Relaxed structures: Rh3Sr on amorphous HfO2

The learned potential PET-MAD made the oxide and the electrode by melting and quenching. DFT then relaxed the atoms toward forces of 0.1 eV/Å.

A periodic stack of oxide and electrode (Hf42O84Rh38Sr12), relaxed in r2SCAN:
176
Lattice="10.5 0 0 0 10.5 0 0 0 24.8247" pbc="T T T"
O 9.488 10.264 0.141
Hf 6.05 2.622 0.397
O 7.954 3.268 0.748
O 4.086 8.499 0.716
Hf 5.426 6.209 0.934
Hf 5.175 10.159 0.854
O 4.363 1.599 0.985
O 9.759 4.929 1.109
O 1.485 8.116 1.104
O 6.962 9.111 1.165
O 9.473 7.735 1.387
O 3.378 6.211 1.504
O 1.944 2.326 1.698
Hf 10.43 3.038 1.665
O 7.396 5.838 1.744
Hf 0.064 9.605 1.739
O 5.26 4.233 1.869
Hf 0.437 6.403 1.907
Hf 3.224 4.167 2.244
O 10.362 1.066 2.512
Hf 7.75 7.888 2.523
O 2.091 9.999 2.535
O 6.426 2.08 2.715
O 1.109 4.516 2.718
O 5.513 7.276 2.682
Hf 3.342 8.315 2.692
Hf 7.239 3.942 2.818
O 4.886 10.063 2.831
O 9.174 9.41 3.216
O 9.095 3.367 3.326
O 1.732 7.184 3.48
Hf 1.954 1.121 3.769
O 3.103 2.877 3.826
O 9.662 6.195 3.834
O 3.873 5.28 3.945
Hf 5.618 0.936 4.321
O 6.796 4.979 4.401
O 7.215 7.783 4.43
Hf 9.571 0.618 4.51
Hf 10.48 4.328 4.621
O 0.445 2.321 4.703
O 3.941 7.962 4.683
Hf 5.504 6.537 4.774
O 3.523 0.616 4.93
O 7.552 0.575 4.875
O 0.785 10.25 4.94
O 5.368 2.698 5.346
Hf 2.457 6.71 5.3
Hf 3.684 3.798 5.533
O 1.687 4.819 5.602
Hf 8.543 6.765 5.582
O 9.386 4.932 6.186
O 4.153 5.722 6.327
O 9.021 8.507 6.327
O 5.577 10.426 6.293
O 6.785 6.435 6.503
O 1.226 7.534 6.577
O 9.427 0.52 6.709
Sr 7.184 3.787 6.699
Hf 7.574 10.05 6.896
Hf 3.703 0.693 6.967
O 3.099 2.619 7.074
Hf 0.338 9.3 7.169
O 2.142 10.198 7.676
Sr 0.571 5.641 8.148
Rh 5.852 0.78 8.499
Sr 5.854 6.959 8.736
Sr 9.6 1.596 9.086
Rh 6.758 3.137 9.431
Sr 3.772 3.42 9.351
Rh 9.921 8.589 9.529
Rh 7.471 9.462 9.476
Rh 8.546 5.054 9.848
Sr 2.324 9.6 10.143
Rh 6.699 1.057 10.782
Rh 0.159 3.871 10.886
Rh 10.431 6.406 10.907
Rh 5.293 9.41 11.029
Rh 7.949 7.336 11.07
Rh 6.478 5.118 11.167
Rh 9.016 10.247 11.425
Rh 8.177 3.102 11.566
Rh 2.214 5.272 11.68
Rh 4.477 6.633 11.677
Rh 4.402 1.261 11.797
Rh 2.254 2.596 11.812
Rh 4.372 4.049 12.138
Rh 10.227 1.723 12.302
Rh 0.049 8.547 12.309
Rh 2.406 7.68 12.703
Rh 8.737 5.318 12.822
Rh 7.14 9.157 12.837
Rh 7.401 1.269 13.24
Rh 6.538 6.587 13.431
Rh 0.509 6.19 13.507
Rh 4.701 8.441 13.464
Sr 2.107 0.2 13.595
Rh 6.498 3.933 13.592
Rh 0.866 3.652 13.7
Rh 4.434 2.507 14.14
Rh 8.852 3.105 14.073
Rh 8.831 7.64 14.056
Rh 5.393 0.25 14.163
Rh 9.317 10.211 14.164
Sr 3.571 5.56 14.711
Rh 0.732 8.328 14.825
Rh 6.685 8.65 15.184
Rh 10.479 1.708 15.348
Rh 2.352 2.662 15.371
Sr 9.838 5.135 16.08
Sr 6.64 2.413 16.365
Sr 3.636 9.358 16.517
Sr 9.221 9.123 17.21
O 2.439 0.663 17.742
Hf 0.865 2.095 17.884
O 6.995 4.544 17.985
O 9.577 6.721 18.046
O 0.585 4.128 18.237
O 6.944 8.027 18.179
O 5.084 2.337 18.558
O 4.891 9.843 18.63
Hf 7.614 6.266 18.828
O 9.773 1.522 18.98
Hf 3.801 0.93 19.169
Hf 0.317 5.775 19.332
O 2.216 2.299 19.623
Hf 6.008 3.773 19.624
O 2.45 5.739 19.695
O 8.644 9.662 19.739
Hf 6.336 9.045 19.788
O 8.994 5.352 20.058
O 6.219 5.695 20.185
O 2.569 9.214 20.343
Hf 8.594 1.055 20.519
O 7.56 2.914 20.501
O 6.56 0.421 20.689
Hf 2.451 3.884 20.687
O 0.556 7.395 20.661
Hf 2.863 7.364 20.921
O 7.661 7.66 20.856
O 4.896 7.863 20.868
O 4.445 3.865 20.997
O 3.981 0.725 21.254
O 0.552 4.423 21.266
Hf 9.555 8.572 21.306
Hf 8.92 4.14 21.59
O 0.388 10.277 21.731
O 9.514 2.217 22.006
Hf 2.442 10.187 22.124
Hf 6.234 6.838 22.211
O 2.668 5.534 22.424
O 7.438 5.137 22.508
O 8.497 10.384 22.47
Hf 5.612 0.581 22.554
O 2.428 2.886 22.629
O 2.529 8.284 22.769
Hf 4.458 4.431 23.028
O 6.173 9.087 22.976
O 9.275 7.953 23.137
O 5.355 2.528 23.238
Hf 10.149 0.854 23.366
Hf 1.142 4.423 23.422
O 9.681 4.742 23.377
O 3.95 0.182 23.737
O 4.569 6.5 23.853
O 1.508 0.361 23.952
Hf 7.9 9.044 24.08
O 7.083 7.014 24.333
O 6.593 0.715 24.52
O 0.421 2.651 24.479
O 6.038 4.577 24.466
Hf 2.728 7.233 24.477
Hf 2.723 1.889 24.602
Hf 8.134 5.205 24.599
O 3.124 3.953 24.811
O 1.248 5.918 24.751

A periodic stack of oxide and electrode (Hf42O84Rh38Sr12), relaxed in r2SCAN:
176
Lattice="10.5 0 0 0 10.5 0 0 0 24.2914" pbc="T T T"
O 3.148 4.096 0.114
O 9.63 7.085 0.246
O 7.487 8.664 0.166
O 4.768 9.052 0.19
O 5.69 3.533 0.308
Hf 1.115 3.725 0.291
Hf 1.35 0.123 0.661
O 9.717 0.145 0.675
Hf 4.707 5.429 0.877
Hf 8.112 3.511 0.999
Hf 1.098 6.966 1.113
O 3.226 6.989 1.114
Hf 4.033 2.439 1.271
Hf 7.819 7.009 1.284
O 5.741 0.931 1.353
O 9.935 2.819 1.742
O 2.045 2.717 1.894
O 0.872 5.109 1.867
O 7.803 5.105 2.144
Hf 4.278 8.591 2.122
O 2.547 9.537 2.093
O 5.653 6.955 2.283
O 4.451 4.277 2.475
O 0.84 0.458 2.644
Hf 9.401 0.889 2.553
O 7.696 2.346 2.714
O 0.359 7.806 2.839
O 4.238 1.86 3.222
O 7.807 10.299 3.183
O 8.128 7.54 3.284
Hf 6.109 1.07 3.435
Hf 0.94 3.492 3.473
O 5.051 9.766 3.528
Hf 1.413 9.356 3.837
O 3.292 7.957 3.913
Hf 6.282 6.442 4.22
O 9.873 2.192 4.26
O 9.976 4.705 4.301
O 2.303 4.887 4.253
Hf 9.767 6.699 4.33
Hf 3.966 3.574 4.393
Hf 8.164 3.532 4.479
O 6.118 2.925 4.647
O 10.027 10.09 4.59
O 2.143 2.487 4.821
O 7.673 5.377 4.996
O 4.695 5.52 5.008
Hf 7.968 9.258 4.997
Hf 2.843 6.602 5.236
O 1.01 7.455 5.267
O 6.247 8.089 5.29
O 2.592 10.185 5.316
O 6.452 0.26 5.388
Hf 4.528 9.329 5.557
O 8.958 7.682 5.779
Hf 9.704 1.145 6.048
O 8.147 2.461 6.177
O 4.153 2.906 6.355
O 3.813 7.736 6.544
Hf 2.753 1.377 6.583
Hf 5.976 2.009 6.744
O 8.644 10.141 6.76
O 4.539 0.335 6.942
O 0.792 1.339 7.124
Sr 0.067 8.294 7.578
Sr 4.358 5.363 8.478
Sr 7.208 9.859 8.798
Rh 6.04 2.533 9.122
Rh 3.93 0.792 9.175
Rh 7.39 4.918 9.364
Sr 0.782 1.73 9.594
Rh 9.948 4.848 9.881
Rh 1.016 6.931 10.019
Rh 8.776 7.107 10.023
Rh 2.313 9.387 10.192
Rh 8.224 2.697 10.371
Rh 3.826 2.916 10.6
Rh 1.934 4.596 10.65
Rh 10.075 9.21 10.63
Rh 6.183 6.787 10.736
Rh 3.471 7.144 10.742
Rh 5.008 9.164 10.739
Rh 6.252 0.985 11.33
Rh 5.871 4.225 11.377
Rh 7.519 9.009 11.461
Rh 8.903 0.692 11.719
Rh 8.202 5.311 11.798
Rh 3.643 0.552 11.862
Rh 10.223 3.332 11.972
Rh 0.971 0.248 12.183
Rh 1.454 8.161 12.283
Rh 0.374 5.721 12.402
Rh 2.179 2.581 12.597
Rh 9.38 7.714 12.632
Rh 7.559 2.832 12.878
Rh 4.886 2.529 13.007
Sr 3.507 5.416 13.006
Rh 5.802 7.515 13.089
Rh 3.707 8.783 13.127
Rh 9.891 1.702 13.864
Rh 6.464 5.054 13.916
Rh 9.047 4.646 14.123
Rh 9.773 9.674 14.188
Sr 6.823 10.452 14.174
Rh 0.914 3.856 14.372
Rh 7.881 7.117 14.489
Sr 2.243 0.373 14.845
Sr 0.851 6.989 15.021
Sr 4.269 3.49 16.09
Sr 4.635 7.587 16.248
Rh 9.164 8.793 16.445
Rh 1.165 4.158 16.863
Sr 9.815 1.698 16.962
Sr 8.669 5.398 16.971
O 2.185 7.602 17.034
O 1.683 0.181 17.251
O 4.031 5.387 17.663
O 4.283 1.663 17.826
Hf 0.799 8.942 17.776
Hf 2.084 5.91 18.221
O 7.76 1.09 18.285
O 8.536 7.7 18.302
O 1.342 2.603 18.425
Hf 2.611 1.079 18.806
O 9.346 3.515 18.807
O 6.293 3.639 18.79
O 4.939 7.559 18.949
Hf 8.304 9.705 18.871
Hf 5.934 1.488 19.063
Hf 5.434 5.574 19.063
O 0.659 7.318 19.279
O 6.188 9.907 19.317
O 2.606 9.441 19.428
O 10.379 9.822 19.451
O 7.386 5.798 19.747
O 2.136 4.82 20.047
Hf 0.565 3.39 20.14
Hf 9.111 6.979 20.065
Hf 7.947 3.732 20.179
Hf 4.588 9.059 20.19
O 4.247 0.793 20.283
O 1.799 1.681 20.743
O 8.328 8.706 20.745
O 6.745 2.135 20.82
O 9.694 5.064 20.788
O 4.773 5.448 20.875
Hf 1.213 8.879 20.919
O 9.449 2.461 21.251
O 2.569 7.235 21.548
O 10.431 7.515 21.785
Hf 2.896 5.076 21.948
O 5.297 8.181 21.887
O 7.023 4.408 22.047
O 2.928 9.698 22.017
Hf 3.241 1.269 22.109
O 4.051 3.172 22.09
Hf 6.194 6.292 22.248
O 1.107 4.044 22.256
O 8.189 6.748 22.294
O 10.461 10.031 22.274
Hf 6.02 2.785 22.627
Hf 10.088 5.646 22.698
O 7.905 10.416 22.691
O 5.245 0.874 22.782
Hf 9.475 1.279 22.829
Hf 8.904 8.683 22.773
O 4.276 6.134 23.212
Hf 3.389 8.058 23.235
O 0.732 1.824 23.747
O 1.396 5.918 23.651
O 7.727 2.102 23.802
O 9.501 4.285 24.023
Hf 6.344 10.354 24.072
O 1.6 8.715 24.17
O 3.079 1.085 24.269
O 6.518 6.074 24.281

A periodic stack of oxide and electrode (Hf42O84Rh38Sr12), relaxed in r2SCAN:
176
Lattice="10.5 0 0 0 10.5 0 0 0 24.4053" pbc="T T T"
Hf 3.409 8.784 0.088
Hf 8.458 9.208 0.067
Hf 5.611 6.406 0.437
O 9.915 7.727 0.443
O 2.088 10.442 0.629
O 6.972 8.184 1.047
O 4.652 10.364 0.974
O 7.302 0.372 1.101
O 1.623 5.163 1.236
O 7.23 5.277 1.198
O 1.841 7.818 1.312
O 9.625 4.458 1.428
O 0.078 1.955 1.572
O 5.523 2.457 1.571
O 4.28 5.1 1.603
O 4.484 7.796 1.71
O 2.799 2.571 1.838
O 9.584 9.849 1.759
Hf 8.729 1.093 2.424
Hf 0.912 3.692 2.421
Hf 0.091 8.231 2.428
Hf 6.052 9.391 2.417
Hf 2.882 0.564 2.506
Hf 3.007 6.479 2.455
Hf 4.622 3.524 2.94
Hf 8.184 4.949 2.983
O 9.133 6.801 3.144
O 1.5 9.709 3.086
O 8.208 2.881 3.288
O 4.361 10.082 3.523
O 6.091 4.824 3.577
O 7.514 10.426 3.62
O 2.587 4.277 3.66
O 1.355 6.883 3.683
O 10.223 4.261 3.96
O 6.141 8.166 4.019
O 9.833 1.013 4.245
O 3.928 6.659 4.322
O 2.13 1.318 4.359
O 9.941 8.945 4.386
O 4.531 2.615 4.676
Hf 1.064 10.193 5.026
Hf 9.505 2.756 5.114
O 7.887 5.623 5.247
Hf 9.195 7.205 5.186
Hf 4.787 8.928 5.26
Hf 5.802 5.78 5.381
Hf 2.17 6.739 5.507
Hf 8.279 10.341 5.527
Hf 2.665 3.111 5.552
O 2.573 8.811 5.621
O 6.054 10.366 6.042
O 7.929 1.887 6.059
O 0.675 2.751 6.181
O 0.275 6.845 6.298
O 2.765 5.018 6.351
O 8.208 8.479 6.371
O 5.265 7.408 6.493
O 5.795 4.267 6.634
O 10.217 10.393 6.551
Hf 5.716 1.928 6.784
O 3.66 2.343 7.105
Sr 7.928 4.427 8.079
Sr 10.246 8.432 8.247
Sr 6.387 8.984 8.314
Sr 0.385 1.456 8.444
Sr 3.994 4.482 8.566
Rh 4.045 0.89 8.754
Rh 6.616 1.778 9.174
Rh 2.526 9.43 9.737
Rh 6.799 6.406 10.205
Rh 4.404 7.805 10.19
Rh 8.498 10.415 10.44
Rh 8.781 2.519 10.587
Rh 4.663 2.405 10.714
Rh 0.735 3.33 10.741
Rh 9.116 5.232 10.76
Rh 6.753 3.912 10.931
Rh 8.944 7.716 10.851
Rh 2.213 1.28 10.975
Rh 0.361 9.628 11.03
Rh 4.637 10.287 10.956
Sr 1.636 6.488 11.085
Rh 4.706 5.539 11.431
Rh 6.652 8.84 11.396
Rh 6.724 1.126 11.965
Rh 2.847 3.68 12.127
Rh 9.892 1.253 12.516
Rh 2.437 9.604 12.577
Rh 4.43 7.902 12.673
Rh 9.956 4.018 12.759
Rh 8.871 9.295 12.828
Rh 4.001 1.221 12.971
Rh 5.332 3.484 13.04
Sr 7.369 6.143 13.169
Rh 10.405 7.416 13.288
Rh 7.863 2.97 13.426
Rh 1.598 1.363 13.544
Rh 1.341 5.002 13.881
Rh 3.911 5.472 13.944
Rh 6.308 9.439 13.909
Rh 2.259 7.503 14.077
Rh 8.258 0.597 14.371
Rh 5.95 1.497 14.514
Rh 3.236 3.047 14.685
Rh 0.507 9.678 14.693
Rh 5.181 7.41 14.994
Sr 3.739 10.104 15.487
Sr 10.352 2.62 15.661
Sr 8.23 8.345 15.978
Sr 5.923 4.188 16.15
Sr 2.409 5.893 16.636
Hf 0.752 9.386 17.151
O 0.513 7.328 17.581
O 2.761 9.323 17.704
O 9.299 2.961 17.925
O 4.614 0.774 18.055
O 0.835 0.88 18.131
O 2.463 3.521 18.115
O 7.453 5.807 18.123
O 9.332 9.582 18.114
Hf 2.719 1.607 18.384
O 4.202 5.742 18.42
O 6.061 8.307 18.429
O 7.559 0.776 18.527
O 6.485 3.387 18.482
Hf 4.351 9.392 18.921
Hf 9.496 1.235 18.963
Hf 8.232 4.227 19.055
Hf 5.877 6.331 19.334
Hf 5.953 1.712 19.359
Hf 7.75 9.316 19.438
Hf 0.238 6.99 19.464
Hf 3.173 4.49 19.744
O 2.963 0.296 20.116
O 4.124 2.54 20.052
O 8.925 7.746 20.065
O 1.607 5.658 20.163
O 0.994 8.595 20.187
O 9.632 5.319 20.293
O 5.919 10.235 20.27
O 9.494 2.637 20.549
O 7.157 5.104 20.641
O 3.993 8.379 20.624
O 8.758 0.135 20.695
O 6.514 7.62 20.849
O 1.885 3.116 20.939
O 4.726 5.121 20.873
O 6.831 2.433 21.091
Hf 2.307 9.263 21.422
Hf 0.327 4.193 21.596
Hf 8.224 6.639 21.662
Hf 3.087 1.693 21.826
Hf 5.931 4.093 22.114
Hf 5.749 9.109 22.074
Hf 8.444 1.558 22.158
O 1.454 0.454 22.27
O 3.968 10.155 22.684
O 7.908 8.291 22.767
O 6.801 0.184 22.937
O 4.697 2.444 22.896
O 9.757 5.735 22.926
O 1.727 5.017 22.96
O 9.85 3.035 23.058
O 7.123 5.554 23.099
O 1.969 8.112 23.076
O 5.034 7.884 23.514
O 9.459 0.379 23.578
O 2.172 2.527 23.581
O 4.798 4.944 23.599
O 7.313 2.843 23.659
Hf 0.79 1.158 24.133
Hf 1.054 6.623 24.082
Hf 8.546 4.44 24.174
Hf 3.082 4.263 24.331
Hf 5.766 1.343 24.371
